Relaxed structures: Pnma SrRuO3(100) on Fd-3m Mg2GeO4(110)

1 cell of SrRuO3(100) on 1 of Mg2GeO4(110), with [001] along [1-10]; the film is strained by +4.8% and +4.4% in the plane and −5.0% along its normal. The learned potential PET-MAD placed the film on the substrate, for up to three pairs of terminations. DFT then relaxed up to 6 Å on each side of the interface, with the rest of the substrate held and the rest of the film rigid, and the same atoms of each slab alone.

The interface (14 Ge, 28 Mg, 86 O, 10 Ru and 10 Sr atoms), relaxed in r2SCAN+rVV10:
148
Lattice="5.813 0 0 0 8.2208 0 0 0 48" pbc="T T F"
O 2.907 1.043 7.265
Mg 2.905 7.395 7.292
O 2.904 5.51 7.353
Ge 2.905 2.056 8.647
Mg 1.589 5.014 8.667
Mg 4.221 5.012 8.666
O 1.411 7.191 8.668
O 4.403 7.188 8.667
O 1.477 3.071 8.75
O 4.332 3.071 8.752
Ge 0 8.011 9.137
Mg 5.812 3.098 10.044
O 5.811 5.191 10.072
O 2.906 0.982 10.18
O 2.906 5.163 10.225
Mg 2.905 7.173 10.177
O -0.001 1.071 10.255
Mg 1.488 1.073 11.646
Mg 4.324 1.074 11.646
O 1.438 3.105 11.64
O 4.374 3.105 11.64
Ge 2.906 4.101 11.631
Ge 5.811 6.112 11.614
O 1.418 7.195 11.589
O 4.393 7.195 11.59
O 0 1.03 13.082
O 2.907 1.026 13.082
Mg 0 3.083 13.085
O 0 5.136 13.088
O 2.907 5.14 13.088
Mg 2.907 7.193 13.085
Ge 0 0 14.538
Ge 2.907 2.055 14.538
O 1.45 3.085 14.538
O 4.362 3.085 14.538
Mg 1.453 5.138 14.538
Mg 4.36 5.138 14.538
O 1.456 7.191 14.538
O 4.357 7.191 14.538
O 0 1.03 15.994
O 2.907 1.026 15.994
Mg 0 3.083 15.991
O 0 5.136 15.989
O 2.907 5.14 15.989
Mg 2.907 7.193 15.991
Mg 1.453 1.028 17.445
Mg 4.36 1.028 17.445
O 1.45 3.081 17.445
O 4.362 3.081 17.445
Ge 2.907 4.11 17.445
Ge 0 6.166 17.445
O 1.456 7.195 17.445
O 4.357 7.195 17.445
O 0 1.03 18.895
O 2.907 1.026 18.895
Mg 0 3.083 18.898
O 0 5.136 18.901
O 2.907 5.14 18.901
Mg 2.907 7.193 18.898
Ge 0 0 20.351
Ge 2.907 2.055 20.351
O 1.45 3.085 20.351
O 4.362 3.085 20.351
Mg 1.453 5.138 20.351
Mg 4.36 5.138 20.351
O 1.456 7.191 20.351
O 4.357 7.191 20.351
O 0 1.03 21.807
O 2.907 1.026 21.807
Mg 0 3.083 21.805
O 0 5.136 21.802
O 2.907 5.14 21.802
Mg 2.907 7.193 21.805
Mg 1.454 1.032 23.249
O 4.363 7.19 23.239
Mg 4.364 1.033 23.26
O 1.453 3.08 23.276
O 4.365 3.087 23.263
Ge 2.907 4.108 23.256
Ge 5.806 6.152 23.262
O 1.438 7.193 23.266
O 0.022 1.043 24.735
O 2.898 0.996 24.691
O 0.011 5.148 24.73
O 2.88 5.133 24.706
Mg 2.895 7.15 24.666
Mg 0.025 3.081 24.799
O 4.408 7.179 26.043
Ge 2.936 2.132 26.064
O 4.361 3.088 26.119
Ge 5.802 0.028 26.174
O 1.477 3.103 26.235
Mg 1.397 5.136 26.237
Mg 4.354 5.072 26.158
O 1.44 7.219 26.282
Mg 3.093 7.37 27.407
O 2.834 1.123 27.545
O 2.884 5.328 27.553
O 5.699 0.762 27.802
O 5.638 5.174 27.816
Sr 1.062 2.97 28.741
Ru 4.106 1.095 29.125
Ru 4.09 5.045 29.079
O 4.333 3.103 29.156
O 3.824 7.214 29.215
Sr 0.822 7.027 29.273
O 2.479 1.28 30.201
O 2.413 4.877 30.179
O 5.436 0.787 30.564
O 5.356 5.292 30.61
Ru 1.214 1.018 31.715
O 0.897 3.045 31.736
Sr 4.133 3.061 31.71
Ru 1.202 5.06 31.728
O 1.459 7.158 31.734
Sr 4.035 7.171 31.817
O 2.847 1.202 32.867
O 2.838 4.893 32.864
O 5.742 0.792 33.249
O 5.75 5.289 33.268
Sr 1.226 3.045 34.291
Ru 4.113 0.99 34.408
O 4.434 3.045 34.427
Ru 4.113 5.1 34.408
O 3.792 7.155 34.389
Sr 1.188 7.155 34.525
O 2.491 1.225 35.567
O 2.491 4.864 35.567
O 5.398 0.753 35.875
O 5.398 5.336 35.875
Sr 4.094 3.045 36.917
Ru 1.207 0.99 37.034
Ru 1.207 5.1 37.034
O 1.528 7.155 37.015
O 0.886 3.045 37.054
Sr 4.132 7.155 37.152
O 2.829 1.225 38.194
O 2.829 4.864 38.194
O 5.735 0.753 38.501
O 5.735 5.336 38.501
Sr 1.226 3.045 39.544
O 3.792 7.155 39.642
Ru 4.113 0.99 39.661
O 4.434 3.045 39.68
Ru 4.113 5.1 39.661
Sr 1.188 7.155 39.778
O 2.491 1.225 40.821
O 2.491 4.864 40.821

The strained slab of Pnma SrRuO3(100) alone (30 O, 10 Ru and 10 Sr atoms), relaxed in r2SCAN+rVV10:
50
Lattice="5.813 0 0 0 8.2208 0 0 0 25.92" pbc="T T F"
O 5.484 0.891 6.576
O 5.486 5.178 6.575
Ru 3.97 0.953 7.579
Sr 0.789 3.034 7.589
Ru 3.97 5.116 7.58
O 4.002 3.035 7.678
Sr 0.935 7.145 7.664
O 3.663 7.145 7.672
O 2.17 1.096 8.618
O 2.169 4.974 8.618
O 5.276 0.836 9.269
O 5.275 5.235 9.271
Sr 3.977 3.035 10.208
Ru 1.083 0.964 10.287
O 0.867 3.035 10.281
Ru 1.083 5.106 10.287
O 1.327 7.146 10.302
Sr 3.926 7.145 10.341
O 2.781 1.156 11.399
O 2.781 4.915 11.398
O 5.721 0.813 11.88
O 5.721 5.257 11.88
Sr 1.177 3.035 12.843
O 3.743 7.145 12.941
Ru 4.064 0.98 12.96
O 4.385 3.035 12.979
Ru 4.064 5.09 12.96
Sr 1.139 7.145 13.077
O 2.442 1.216 14.12
O 2.442 4.854 14.12
O 5.349 0.744 14.427
O 5.349 5.326 14.427
Sr 4.045 3.035 15.469
Ru 1.158 0.98 15.587
O 0.837 3.035 15.606
Ru 1.158 5.09 15.587
O 1.479 7.145 15.567
Sr 4.083 7.145 15.704
O 2.78 1.216 16.746
O 2.78 4.854 16.746
O 5.686 0.744 17.053
O 5.686 5.326 17.053
Sr 1.177 3.035 18.096
Ru 4.064 0.98 18.213
O 4.385 3.035 18.232
Ru 4.064 5.09 18.213
O 3.743 7.145 18.194
Sr 1.139 7.145 18.331
O 2.442 1.216 19.373
O 2.442 4.854 19.373

The interface (14 Ge, 28 Mg, 86 O, 10 Ru and 10 Sr atoms), relaxed in r2SCAN+rVV10:
148
Lattice="5.813 0 0 0 8.2208 0 0 0 48" pbc="T T F"
O 5.525 0.49 6.993
Mg 3.732 8.115 7.065
O 2.497 1.212 7.326
Ge 0.138 8.104 8.527
O 1.515 7.002 8.592
O 4.389 6.987 8.576
Ge 2.799 2.208 8.666
O 4.234 3.234 8.662
O 1.434 3.309 8.718
Mg 4.329 5.1 9.004
Mg 1.44 5.15 9.061
O 0.042 0.932 10.001
Mg 5.754 2.958 9.95
Mg 2.935 7.283 10.04
O 2.915 1.078 10.12
O 5.776 5.124 10.263
O 2.908 5.2 10.292
Mg 1.46 1.031 11.559
Mg 4.362 1.029 11.565
O 1.438 3.066 11.593
O 4.372 3.061 11.586
O 1.457 7.21 11.586
O 4.354 7.224 11.589
Ge 2.903 4.057 11.653
Ge 5.807 6.214 11.656
O 0 1.03 13.051
O 2.907 1.026 13.051
Mg 0 3.083 13.054
O 0 5.136 13.056
O 2.907 5.14 13.056
Mg 2.907 7.193 13.054
Ge 0 0 14.507
Ge 2.907 2.055 14.507
O 1.45 3.085 14.507
O 4.362 3.085 14.507
Mg 1.453 5.138 14.507
Mg 4.36 5.138 14.507
O 1.456 7.191 14.507
O 4.357 7.191 14.507
O 0 1.03 15.963
O 2.907 1.026 15.963
Mg 0 3.083 15.96
O 0 5.136 15.957
O 2.907 5.14 15.957
Mg 2.907 7.193 15.96
Mg 1.453 1.028 17.413
Mg 4.36 1.028 17.413
O 1.45 3.081 17.413
O 4.362 3.081 17.413
Ge 2.907 4.11 17.413
Ge 0 6.166 17.413
O 1.456 7.195 17.413
O 4.357 7.195 17.413
O 0 1.03 18.864
O 2.907 1.026 18.864
Mg 0 3.083 18.867
O 0 5.136 18.869
O 2.907 5.14 18.869
Mg 2.907 7.193 18.867
Ge 0 0 20.32
Ge 2.907 2.055 20.32
O 1.45 3.085 20.32
O 4.362 3.085 20.32
Mg 1.453 5.138 20.32
Mg 4.36 5.138 20.32
O 1.456 7.191 20.32
O 4.357 7.191 20.32
O 0 1.03 21.776
O 2.907 1.026 21.776
Mg 0 3.083 21.773
O 0 5.136 21.77
O 2.907 5.14 21.77
Mg 2.907 7.193 21.773
Mg 1.456 1.038 23.218
Mg 4.366 1.038 23.229
O 1.456 3.086 23.247
O 4.367 3.091 23.233
Ge 2.91 4.113 23.227
Ge 5.809 6.156 23.23
O 1.441 7.197 23.234
O 4.365 7.194 23.206
Mg 2.9 7.157 24.634
O 2.902 1.006 24.662
O 0.028 1.054 24.7
O 2.885 5.14 24.676
O 0.018 5.155 24.7
Mg 0.032 3.09 24.77
Ge 2.943 2.144 26.033
O 4.418 7.189 26.008
Ge 5.812 0.037 26.137
O 4.368 3.101 26.089
Mg 4.364 5.083 26.126
O 1.485 3.117 26.207
Mg 1.407 5.149 26.21
O 1.451 7.232 26.247
Mg 3.105 7.388 27.374
O 2.844 1.136 27.516
O 2.902 5.343 27.526
O 5.71 0.778 27.76
O 5.658 5.2 27.786
Sr 1.086 2.999 28.72
Ru 4.116 5.08 29.049
Ru 4.128 1.129 29.085
O 4.354 3.142 29.123
Sr 0.842 7.071 29.246
O 3.839 7.253 29.181
O 2.511 1.333 30.174
O 2.431 4.925 30.152
O 5.47 0.833 30.521
O 5.372 5.347 30.58
Ru 1.24 1.073 31.683
O 0.921 3.093 31.705
Sr 4.162 3.115 31.674
Ru 1.231 5.117 31.705
O 1.492 7.229 31.706
Sr 4.059 7.237 31.779
O 2.879 1.272 32.836
O 2.88 4.956 32.838
O 5.772 0.856 33.215
O 5.79 5.348 33.236
Sr 1.255 3.108 34.256
Ru 4.142 1.053 34.373
O 4.463 3.108 34.393
Ru 4.142 5.163 34.373
O 3.821 7.219 34.354
Sr 1.217 7.219 34.491
O 2.52 1.289 35.533
O 2.52 4.928 35.533
O 5.427 0.817 35.84
O 5.427 5.399 35.84
Sr 4.123 3.108 36.883
Ru 1.236 1.053 37
O 0.915 3.108 37.019
Ru 1.236 5.163 37
O 1.557 7.219 36.981
Sr 4.161 7.219 37.117
O 2.858 1.289 38.16
O 2.858 4.928 38.16
O 5.764 0.817 38.467
O 5.764 5.399 38.467
Sr 1.255 3.108 39.509
Ru 4.142 1.053 39.627
O 4.463 3.108 39.646
Ru 4.142 5.163 39.627
O 3.821 7.219 39.607
Sr 1.217 7.219 39.744
O 2.52 1.289 40.786
O 5.427 5.399 41.094

The strained slab of Pnma SrRuO3(100) alone (30 O, 10 Ru and 10 Sr atoms), relaxed in r2SCAN+rVV10:
50
Lattice="5.813 0 0 0 8.2208 0 0 0 26.88" pbc="T T F"
O 2.52 5.192 6.955
O 5.788 1.07 7.093
Ru 4.006 5.261 7.994
Ru 4.248 1.142 8.057
O 4.316 3.211 8.102
Sr 1.16 3.254 8.1
Sr 1.312 7.333 8.106
O 3.932 7.348 8.098
O 2.405 1.28 9.125
O 5.746 5.423 9.219
O 2.753 5.139 9.581
O 5.401 0.993 9.771
O 0.967 3.197 10.729
Sr 4.165 3.214 10.714
Ru 1.234 1.119 10.779
Ru 1.247 5.255 10.763
Sr 4.123 7.235 10.76
O 1.499 7.317 10.775
O 2.916 1.334 11.885
O 2.697 4.981 12.085
O 5.572 5.446 12.127
O 0.035 0.967 12.35
Sr 1.233 3.174 13.323
Ru 4.121 1.118 13.44
Ru 4.121 5.229 13.44
O 3.8 7.284 13.421
O 4.442 3.174 13.459
Sr 1.195 7.284 13.557
O 2.499 1.354 14.6
O 2.499 4.993 14.6
O 5.405 0.882 14.907
O 5.405 5.465 14.907
Sr 4.102 3.174 15.949
O 1.535 7.284 16.047
Ru 1.214 1.118 16.067
O 0.893 3.174 16.086
Ru 1.214 5.229 16.067
Sr 4.14 7.284 16.184
O 2.836 1.354 17.226
O 2.836 4.993 17.226
O 5.743 0.882 17.534
O 5.743 5.465 17.534
Sr 1.233 3.174 18.576
Ru 4.121 1.118 18.693
O 4.442 3.174 18.712
Ru 4.121 5.229 18.693
O 3.8 7.284 18.674
Sr 1.195 7.284 18.811
O 2.499 1.354 19.853
O 5.405 5.465 20.16

The interface (14 Ge, 28 Mg, 86 O, 10 Ru and 10 Sr atoms), relaxed in r2SCAN+rVV10:
148
Lattice="5.813 0 0 0 8.2208 0 0 0 48" pbc="T T F"
O 2.907 1.043 7.129
O 2.904 5.51 7.217
Mg 2.905 7.395 7.156
Ge 2.905 2.056 8.511
Mg 1.589 5.014 8.531
Mg 4.221 5.012 8.53
O 1.411 7.191 8.532
O 4.403 7.188 8.531
O 1.477 3.071 8.614
O 4.332 3.071 8.616
Ge 0 8.011 9.001
Mg 5.812 3.098 9.909
O 5.811 5.191 9.936
O 2.906 0.982 10.044
Mg 2.905 7.173 10.041
O -0.001 1.071 10.119
O 2.906 5.163 10.089
Mg 1.488 1.073 11.51
Mg 4.324 1.074 11.51
O 1.438 3.105 11.504
O 4.374 3.105 11.504
Ge 2.906 4.101 11.495
Ge 5.811 6.112 11.478
O 1.418 7.195 11.453
O 4.393 7.195 11.454
O 0 1.03 12.946
O 2.907 1.026 12.946
Mg 0 3.083 12.949
Mg 2.907 7.193 12.949
O 0 5.136 12.952
O 2.907 5.14 12.952
Ge 0 0 14.402
Ge 2.907 2.055 14.402
O 1.45 3.085 14.402
O 4.362 3.085 14.402
Mg 1.453 5.138 14.402
Mg 4.36 5.138 14.402
O 1.456 7.191 14.402
O 4.357 7.191 14.402
O 0 1.03 15.858
O 2.907 1.026 15.858
Mg 0 3.083 15.855
O 0 5.136 15.853
O 2.907 5.14 15.853
Mg 2.907 7.193 15.855
Mg 1.453 1.028 17.309
Mg 4.36 1.028 17.309
O 1.45 3.081 17.309
O 4.362 3.081 17.309
Ge 2.907 4.11 17.309
Ge 0 6.166 17.309
O 1.456 7.195 17.309
O 4.357 7.195 17.309
O 0 1.03 18.759
O 2.907 1.026 18.759
Mg 0 3.083 18.762
O 0 5.136 18.765
O 2.907 5.14 18.765
Mg 2.907 7.193 18.762
Ge 0 0 20.215
Ge 2.907 2.055 20.215
O 1.45 3.085 20.215
O 4.362 3.085 20.215
Mg 1.453 5.138 20.215
Mg 4.36 5.138 20.215
O 1.456 7.191 20.215
O 4.357 7.191 20.215
O 0 1.03 21.671
O 2.907 1.026 21.671
Mg 0 3.083 21.668
O 0 5.136 21.666
O 2.907 5.14 21.666
Mg 2.907 7.193 21.668
Mg 1.44 1.047 23.123
Mg 4.343 1.048 23.105
O 1.439 3.099 23.131
O 4.345 3.093 23.143
Ge 2.894 4.12 23.128
Ge 5.808 6.161 23.121
O 1.439 7.199 23.096
O 4.362 7.203 23.135
Mg 2.892 7.17 24.533
O 2.897 1.01 24.577
O 5.763 1.074 24.555
O 2.913 5.154 24.579
O 5.772 5.163 24.588
Mg 5.756 3.101 24.677
O 1.339 7.205 25.878
Ge 5.76 0.061 25.985
Ge 2.849 2.134 25.959
O 1.436 3.104 25.985
Mg 1.442 5.085 26.006
O 4.286 3.133 26.12
Mg 4.383 5.177 26.112
O 4.303 7.267 26.158
Mg 2.579 7.419 27.292
O 0.035 0.917 27.537
O 2.932 1.136 27.484
O 2.904 5.441 27.509
O 0.117 5.16 27.559
Sr 4.574 3.107 28.656
Ru 1.507 1.205 28.941
Ru 1.537 5.141 28.924
O 1.749 3.202 28.992
O 1.549 7.3 29.008
Sr 4.856 7.152 29.062
O 5.716 1.294 30.091
O 5.793 5.01 30.152
O 2.885 1.051 30.348
O 2.947 5.364 30.348
Ru 4.451 1.149 31.568
Sr 1.599 3.193 31.574
O 4.185 3.175 31.614
Ru 4.457 5.213 31.598
O 4.761 7.287 31.574
Sr 1.652 7.302 31.659
O 0.271 1.35 32.728
O 0.258 5.009 32.769
O 3.145 0.898 33.074
O 3.147 5.451 33.079
Sr 4.463 3.182 34.148
O 1.216 7.292 34.246
Ru 1.537 1.126 34.265
O 1.858 3.182 34.285
Ru 1.537 5.237 34.265
Sr 4.424 7.292 34.383
O 5.728 1.362 35.425
O 5.728 5.001 35.425
O 2.821 0.89 35.732
O 2.821 5.473 35.732
Sr 1.518 3.182 36.775
Ru 4.444 1.126 36.892
O 4.122 3.182 36.911
Ru 4.444 5.237 36.892
O 4.765 7.292 36.873
Sr 1.556 7.292 37.009
O 0.253 1.362 38.052
O 0.253 5.001 38.052
O 3.159 0.89 38.359
O 3.159 5.473 38.359
Sr 4.463 3.182 39.401
Ru 1.537 1.126 39.519
O 1.858 3.182 39.538
Ru 1.537 5.237 39.519
O 1.216 7.292 39.499
Sr 4.424 7.292 39.636
O 5.728 1.362 40.678
O 2.821 5.473 40.986
